Relaxed crystal structures

MnCr2N3 (P6322), relaxed in r2SCAN:
{"group": "P6_322", "cell": {"a": 4.994, "c": 5.007}, "sites": [["Mn", "2c", "1/3", "2/3", 0.25], ["Cr", "2b", 0, 0, 0.25], ["Cr", "2d", "1/3", "2/3", 0.75], ["N", "6g", 0.6695, 0, 0]]}
